Relaxed structures from a DFT study of the etch step (*Si)2(*SiCl)Si• + CH2F2(g) → (*Si)2(*SiCl)SiF + CH2F(g) (the dangling bond taking F from CH2F2) on Si(100)-(2×1), with one Cl on each dimer atom

They can include metastable forms, forms that only their symmetry keeps from distorting, and reference structures, such as a clean host or a free molecule. Many lattices were held, and may come from another functional. Learned potentials proposed many of the starting structures, and made any amorphous part.

A slab (1 C, 7 Cl, 2 F, 18 H and 56 Si atoms, net moment 1 μB), relaxed in r2SCAN+rVV10 with the first 32 atoms held:
84
Lattice="10.8715 0 0 0 10.8715 0 0 0 27.5" pbc="T T F"
H 0.805 0.805 6.004
H 6.24 0.804 6
H 1.913 1.913 6.004
H 7.35 1.914 6
H 3.523 3.523 6.004
H 8.958 3.522 6
H 4.63 4.63 6.004
H 10.068 4.632 6
H 0.804 6.24 6
H 6.241 6.241 6.004
H 1.914 7.35 6
H 7.348 7.348 6.004
H 3.522 8.958 6
H 8.959 8.959 6.004
H 4.632 10.068 6
H 10.066 10.066 6.004
Si 0 0 6.927
Si 5.436 0 6.927
Si 2.718 2.718 6.927
Si 8.154 2.718 6.927
Si 0 5.436 6.927
Si 5.436 5.436 6.927
Si 2.718 8.154 6.927
Si 8.154 8.154 6.927
Si 4.077 1.359 8.286
Si 9.513 1.359 8.286
Si 1.359 4.077 8.286
Si 6.795 4.077 8.286
Si 4.077 6.795 8.286
Si 9.513 6.795 8.286
Si 1.359 9.513 8.286
Si 6.795 9.513 8.286
Si 8.129 0.024 9.641
Si 5.454 2.699 9.643
Si 10.85 2.739 9.64
Si 8.178 5.413 9.639
Si 2.696 5.457 9.641
Si 0.02 8.133 9.641
Si 5.415 8.175 9.64
Si 2.741 10.848 9.639
Si 1.359 1.357 10.913
Si 4.074 4.079 10.924
Si 6.799 6.795 10.914
Si 9.51 9.514 10.918
Si 6.792 1.361 11.075
Si 9.513 4.076 11.074
Si 1.358 6.795 11.072
Si 4.079 9.513 11.073
Si 10.87 0.003 12.233
Si 2.712 2.718 12.24
Si 5.437 5.44 12.237
Si 8.149 8.157 12.238
Si 5.433 0.002 12.473
Si 8.15 2.722 12.47
Si 10.869 5.438 12.468
Si 2.717 8.155 12.464
Si 9.575 1.295 13.714
Si 4.007 1.428 13.72
Si 1.422 4.019 13.721
Si 6.725 4.146 13.72
Si 4.139 6.732 13.713
Si 9.445 6.863 13.716
Si 6.857 9.449 13.723
Si 1.292 9.581 13.709
Si 2.211 0.502 14.927
Si 0.503 2.214 14.92
Si 4.921 3.231 14.93
Si 3.231 4.927 14.89
Si 7.647 5.945 14.924
Si 5.931 7.651 14.93
Si 10.368 8.662 14.92
Si 8.658 10.37 14.927
Cl 2.695 0.004 16.864
Cl 0.008 2.698 16.868
Cl 5.442 2.703 16.853
Cl 8.149 5.444 16.863
Cl 5.412 8.115 16.867
Cl 0.007 8.179 16.856
Cl 8.172 10.863 16.865
F 2.18 5.483 17.801
H 0.198 5.482 18.102
C 1.127 5.485 18.676
H 1.236 4.63 19.348
F 1.195 6.631 19.404

A slab (1 C, 7 Cl, 2 F, 18 H and 56 Si atoms, net moment 1 μB), relaxed in r2SCAN+rVV10 with the first 32 atoms held:
84
Lattice="10.8715 0 0 0 10.8715 0 0 0 27.5" pbc="T T F"
H 0.805 0.805 6.004
H 6.24 0.804 6
H 1.913 1.913 6.004
H 7.35 1.914 6
H 3.523 3.523 6.004
H 8.958 3.522 6
H 4.63 4.63 6.004
H 10.068 4.632 6
H 0.804 6.24 6
H 6.241 6.241 6.004
H 1.914 7.35 6
H 7.348 7.348 6.004
H 3.522 8.958 6
H 8.959 8.959 6.004
H 4.632 10.068 6
H 10.066 10.066 6.004
Si 0 0 6.927
Si 5.436 0 6.927
Si 2.718 2.718 6.927
Si 8.154 2.718 6.927
Si 0 5.436 6.927
Si 5.436 5.436 6.927
Si 2.718 8.154 6.927
Si 8.154 8.154 6.927
Si 4.077 1.359 8.286
Si 9.513 1.359 8.286
Si 1.359 4.077 8.286
Si 6.795 4.077 8.286
Si 4.077 6.795 8.286
Si 9.513 6.795 8.286
Si 1.359 9.513 8.286
Si 6.795 9.513 8.286
Si 8.132 0.022 9.64
Si 5.459 2.694 9.641
Si 10.85 2.741 9.64
Si 8.174 5.414 9.641
Si 2.697 5.457 9.64
Si 0.022 8.131 9.641
Si 5.414 8.176 9.64
Si 2.74 10.852 9.641
Si 1.36 1.363 10.919
Si 4.078 4.075 10.916
Si 6.793 6.795 10.919
Si 9.511 9.512 10.917
Si 6.796 1.357 11.075
Si 9.512 4.076 11.073
Si 1.36 6.794 11.072
Si 4.079 9.515 11.072
Si 0 0.001 12.234
Si 2.721 2.72 12.242
Si 5.435 5.431 12.238
Si 8.151 8.155 12.239
Si 8.155 2.715 12.47
Si 0 5.435 12.467
Si 2.721 8.155 12.463
Si 5.439 10.87 12.473
Si 9.579 1.289 13.718
Si 4.015 1.424 13.72
Si 1.423 4.015 13.721
Si 6.731 4.139 13.718
Si 4.142 6.73 13.714
Si 9.447 6.86 13.713
Si 6.863 9.445 13.727
Si 1.295 9.578 13.709
Si 2.216 0.499 14.926
Si 0.508 2.209 14.922
Si 4.933 3.223 14.932
Si 3.225 4.933 14.927
Si 7.654 5.937 14.926
Si 5.938 7.643 14.931
Si 10.378 8.651 14.925
Si 8.666 10.362 14.935
F 2.837 5.321 16.436
Cl 0.047 8.132 16.84
Cl 2.7 0.002 16.861
Cl 0.022 2.702 16.862
Cl 5.418 2.739 16.873
Cl 8.161 5.438 16.859
Cl 5.409 8.1 16.864
Cl 8.174 10.862 16.869
H 0.139 5.447 18.327
C 0.972 5.437 19.019
H 1.601 4.578 19.215
F 1.578 6.624 19.182

A slab (1 C, 7 Cl, 2 F, 18 H and 56 Si atoms, net moment 1 μB), relaxed in r2SCAN+rVV10 with the first 32 atoms held:
84
Lattice="10.8715 0 0 0 10.8715 0 0 0 27.5" pbc="T T F"
H 0.805 0.805 6.004
H 6.24 0.804 6
H 1.913 1.913 6.004
H 7.35 1.914 6
H 3.523 3.523 6.004
H 8.958 3.522 6
H 4.63 4.63 6.004
H 10.068 4.632 6
H 0.804 6.24 6
H 6.241 6.241 6.004
H 1.914 7.35 6
H 7.348 7.348 6.004
H 3.522 8.958 6
H 8.959 8.959 6.004
H 4.632 10.068 6
H 10.066 10.066 6.004
Si 0 0 6.927
Si 5.436 0 6.927
Si 2.718 2.718 6.927
Si 8.154 2.718 6.927
Si 0 5.436 6.927
Si 5.436 5.436 6.927
Si 2.718 8.154 6.927
Si 8.154 8.154 6.927
Si 4.077 1.359 8.286
Si 9.513 1.359 8.286
Si 1.359 4.077 8.286
Si 6.795 4.077 8.286
Si 4.077 6.795 8.286
Si 9.513 6.795 8.286
Si 1.359 9.513 8.286
Si 6.795 9.513 8.286
Si 8.13 0.023 9.641
Si 5.455 2.698 9.643
Si 10.851 2.738 9.64
Si 8.179 5.412 9.64
Si 2.696 5.458 9.641
Si 0.02 8.133 9.641
Si 5.416 8.174 9.64
Si 2.741 10.848 9.64
Si 1.359 1.357 10.916
Si 4.075 4.079 10.922
Si 6.8 6.795 10.914
Si 9.51 9.515 10.92
Si 6.793 1.36 11.076
Si 9.514 4.074 11.075
Si 1.358 6.795 11.072
Si 4.081 9.512 11.073
Si 10.869 0.003 12.237
Si 2.714 2.719 12.239
Si 5.438 5.438 12.236
Si 8.151 8.156 12.239
Si 5.436 0.001 12.474
Si 8.154 2.717 12.473
Si 0 5.436 12.469
Si 2.717 8.155 12.465
Si 9.578 1.293 13.726
Si 4.006 1.425 13.718
Si 1.422 4.014 13.722
Si 6.728 4.144 13.716
Si 4.138 6.73 13.711
Si 9.446 6.861 13.715
Si 6.864 9.451 13.726
Si 1.294 9.581 13.711
Si 2.209 0.504 14.928
Si 0.503 2.218 14.934
Si 4.927 3.227 14.923
Si 3.236 4.922 14.887
Si 7.65 5.94 14.926
Si 5.936 7.646 14.919
Si 10.379 8.65 14.925
Si 8.668 10.362 14.939
Cl 5.453 2.695 16.849
Cl 0.045 8.113 16.839
Cl 2.705 0.005 16.862
Cl 0.037 2.737 16.87
Cl 8.131 5.446 16.867
Cl 5.42 8.115 16.865
Cl 8.179 10.852 16.877
F 2.496 5.778 17.946
H 4.453 5.375 18.131
C 3.592 5.638 18.753
H 3.726 6.566 19.315
F 3.347 4.622 19.619

A slab (1 C, 7 Cl, 2 F, 18 H and 56 Si atoms, net moment 1 μB), relaxed in r2SCAN+rVV10 with the first 32 atoms held:
84
Lattice="10.8715 0 0 0 10.8715 0 0 0 27.5" pbc="T T F"
H 0.805 0.805 6.004
H 6.24 0.804 6
H 1.913 1.913 6.004
H 7.35 1.914 6
H 3.523 3.523 6.004
H 8.958 3.522 6
H 4.63 4.63 6.004
H 10.068 4.632 6
H 0.804 6.24 6
H 6.241 6.241 6.004
H 1.914 7.35 6
H 7.348 7.348 6.004
H 3.522 8.958 6
H 8.959 8.959 6.004
H 4.632 10.068 6
H 10.066 10.066 6.004
Si 0 0 6.927
Si 5.436 0 6.927
Si 2.718 2.718 6.927
Si 8.154 2.718 6.927
Si 0 5.436 6.927
Si 5.436 5.436 6.927
Si 2.718 8.154 6.927
Si 8.154 8.154 6.927
Si 4.077 1.359 8.286
Si 9.513 1.359 8.286
Si 1.359 4.077 8.286
Si 6.795 4.077 8.286
Si 4.077 6.795 8.286
Si 9.513 6.795 8.286
Si 1.359 9.513 8.286
Si 6.795 9.513 8.286
Si 8.129 0.024 9.641
Si 5.455 2.699 9.642
Si 10.85 2.738 9.64
Si 8.178 5.413 9.64
Si 2.695 5.458 9.64
Si 0.02 8.134 9.641
Si 5.416 8.175 9.64
Si 2.742 10.847 9.639
Si 1.359 1.355 10.913
Si 4.074 4.079 10.921
Si 6.798 6.795 10.915
Si 9.511 9.515 10.918
Si 6.792 1.361 11.076
Si 9.512 4.073 11.074
Si 1.357 6.796 11.072
Si 4.08 9.512 11.074
Si 10.868 0.004 12.237
Si 2.712 2.718 12.235
Si 5.434 5.441 12.237
Si 8.15 8.157 12.237
Si 5.433 0.003 12.474
Si 8.152 2.718 12.473
Si 10.87 5.436 12.466
Si 2.716 8.155 12.465
Si 9.577 1.293 13.725
Si 4.003 1.427 13.717
Si 1.423 4.015 13.714
Si 6.722 4.144 13.715
Si 4.133 6.727 13.717
Si 9.445 6.861 13.712
Si 6.861 9.451 13.723
Si 1.292 9.581 13.711
Si 2.207 0.506 14.928
Si 0.502 2.223 14.929
Si 4.92 3.228 14.926
Si 3.225 4.923 14.898
Si 7.644 5.942 14.919
Si 5.932 7.65 14.919
Si 10.375 8.65 14.923
Si 8.665 10.362 14.937
Cl 5.462 2.676 16.838
Cl 0.026 8.117 16.844
Cl 2.698 0.003 16.861
Cl 0.036 2.751 16.863
Cl 8.131 5.451 16.864
Cl 5.435 8.13 16.866
Cl 8.183 10.851 16.877
F 3.512 5.366 17.999
H 5.492 5.313 18.314
C 4.56 5.367 18.881
H 4.476 6.257 19.51
F 4.448 4.261 19.662

A slab (1 C, 7 Cl, 2 F, 18 H and 56 Si atoms, net moment 1 μB), relaxed in r2SCAN+rVV10 with the first 32 atoms held:
84
Lattice="10.8715 0 0 0 10.8715 0 0 0 27.5" pbc="T T F"
H 0.805 0.805 6.004
H 6.24 0.804 6
H 1.913 1.913 6.004
H 7.35 1.914 6
H 3.523 3.523 6.004
H 8.958 3.522 6
H 4.63 4.63 6.004
H 10.068 4.632 6
H 0.804 6.24 6
H 6.241 6.241 6.004
H 1.914 7.35 6
H 7.348 7.348 6.004
H 3.522 8.958 6
H 8.959 8.959 6.004
H 4.632 10.068 6
H 10.066 10.066 6.004
Si 0 0 6.927
Si 5.436 0 6.927
Si 2.718 2.718 6.927
Si 8.154 2.718 6.927
Si 0 5.436 6.927
Si 5.436 5.436 6.927
Si 2.718 8.154 6.927
Si 8.154 8.154 6.927
Si 4.077 1.359 8.286
Si 9.513 1.359 8.286
Si 1.359 4.077 8.286
Si 6.795 4.077 8.286
Si 4.077 6.795 8.286
Si 9.513 6.795 8.286
Si 1.359 9.513 8.286
Si 6.795 9.513 8.286
Si 8.129 0.024 9.641
Si 5.454 2.7 9.643
Si 10.85 2.739 9.64
Si 8.178 5.413 9.64
Si 2.695 5.458 9.641
Si 0.02 8.133 9.641
Si 5.415 8.175 9.64
Si 2.741 10.847 9.64
Si 1.359 1.356 10.914
Si 4.073 4.08 10.923
Si 6.797 6.794 10.915
Si 9.51 9.514 10.918
Si 6.792 1.361 11.075
Si 9.513 4.075 11.074
Si 1.357 6.796 11.072
Si 4.079 9.511 11.074
Si 10.868 0.004 12.235
Si 2.711 2.719 12.237
Si 5.433 5.442 12.239
Si 8.15 8.156 12.236
Si 5.434 0.002 12.472
Si 8.15 2.721 12.472
Si -0.001 5.436 12.469
Si 2.718 8.152 12.467
Si 9.575 1.296 13.72
Si 4.006 1.429 13.715
Si 1.426 4.019 13.72
Si 6.724 4.147 13.718
Si 4.136 6.729 13.722
Si 9.442 6.86 13.713
Si 6.859 9.449 13.722
Si 1.292 9.58 13.71
Si 2.208 0.506 14.921
Si 0.503 2.22 14.924
Si 4.924 3.227 14.927
Si 3.231 4.923 14.904
Si 7.645 5.943 14.927
Si 5.933 7.652 14.928
Si 10.371 8.653 14.919
Si 8.663 10.364 14.929
Cl 5.472 2.659 16.833
Cl 0.018 8.129 16.843
Cl 2.699 0.011 16.861
Cl 0.032 2.731 16.866
Cl 8.138 5.445 16.864
Cl 5.431 8.142 16.865
Cl 8.181 10.855 16.871
F 1.809 5.531 17.986
F 3.988 5.325 18.261
C 2.791 5.335 18.911
H 2.639 4.359 19.382
H 2.782 6.174 19.613

A slab (1 C, 7 Cl, 2 F, 18 H and 56 Si atoms, net moment 1 μB), relaxed in r2SCAN+rVV10 with the first 32 atoms held:
84
Lattice="10.8715 0 0 0 10.8715 0 0 0 27.5" pbc="T T F"
H 0.805 0.805 6.004
H 6.24 0.804 6
H 1.913 1.913 6.004
H 7.35 1.914 6
H 3.523 3.523 6.004
H 8.958 3.522 6
H 4.63 4.63 6.004
H 10.068 4.632 6
H 0.804 6.24 6
H 6.241 6.241 6.004
H 1.914 7.35 6
H 7.348 7.348 6.004
H 3.522 8.958 6
H 8.959 8.959 6.004
H 4.632 10.068 6
H 10.066 10.066 6.004
Si 0 0 6.927
Si 5.436 0 6.927
Si 2.718 2.718 6.927
Si 8.154 2.718 6.927
Si 0 5.436 6.927
Si 5.436 5.436 6.927
Si 2.718 8.154 6.927
Si 8.154 8.154 6.927
Si 4.077 1.359 8.286
Si 9.513 1.359 8.286
Si 1.359 4.077 8.286
Si 6.795 4.077 8.286
Si 4.077 6.795 8.286
Si 9.513 6.795 8.286
Si 1.359 9.513 8.286
Si 6.795 9.513 8.286
Si 8.13 0.024 9.642
Si 5.455 2.698 9.642
Si 10.85 2.738 9.64
Si 8.178 5.413 9.64
Si 2.695 5.458 9.64
Si 0.019 8.134 9.641
Si 5.416 8.175 9.64
Si 2.742 10.847 9.639
Si 1.359 1.355 10.914
Si 4.075 4.079 10.921
Si 6.799 6.795 10.915
Si 9.509 9.514 10.92
Si 6.792 1.361 11.076
Si 9.512 4.073 11.074
Si 1.357 6.797 11.071
Si 4.081 9.514 11.074
Si 10.869 0.003 12.237
Si 2.714 2.717 12.235
Si 5.436 5.439 12.236
Si 8.149 8.157 12.24
Si 5.435 0.002 12.476
Si 8.148 2.72 12.474
Si 10.868 5.439 12.464
Si 2.717 8.156 12.463
Si 9.572 1.291 13.722
Si 4.007 1.43 13.719
Si 1.423 4.018 13.709
Si 6.723 4.147 13.721
Si 4.139 6.732 13.711
Si 9.442 6.86 13.714
Si 6.859 9.448 13.729
Si 1.293 9.58 13.712
Si 2.209 0.507 14.924
Si 0.503 2.221 14.915
Si 4.917 3.234 14.93
Si 3.225 4.929 14.885
Si 7.645 5.942 14.929
Si 5.93 7.648 14.931
Si 10.376 8.648 14.924
Si 8.665 10.36 14.938
Cl 0.036 8.119 16.843
Cl 2.691 0.022 16.868
Cl 0.031 2.744 16.859
Cl 5.44 2.7 16.854
Cl 8.14 5.445 16.865
Cl 5.405 8.109 16.866
Cl 8.182 10.853 16.877
F 3.074 5.051 18.006
H 2.864 3.166 18.656
C 2.588 4.183 18.949
H 1.511 4.342 19.036
F 3.179 4.483 20.133
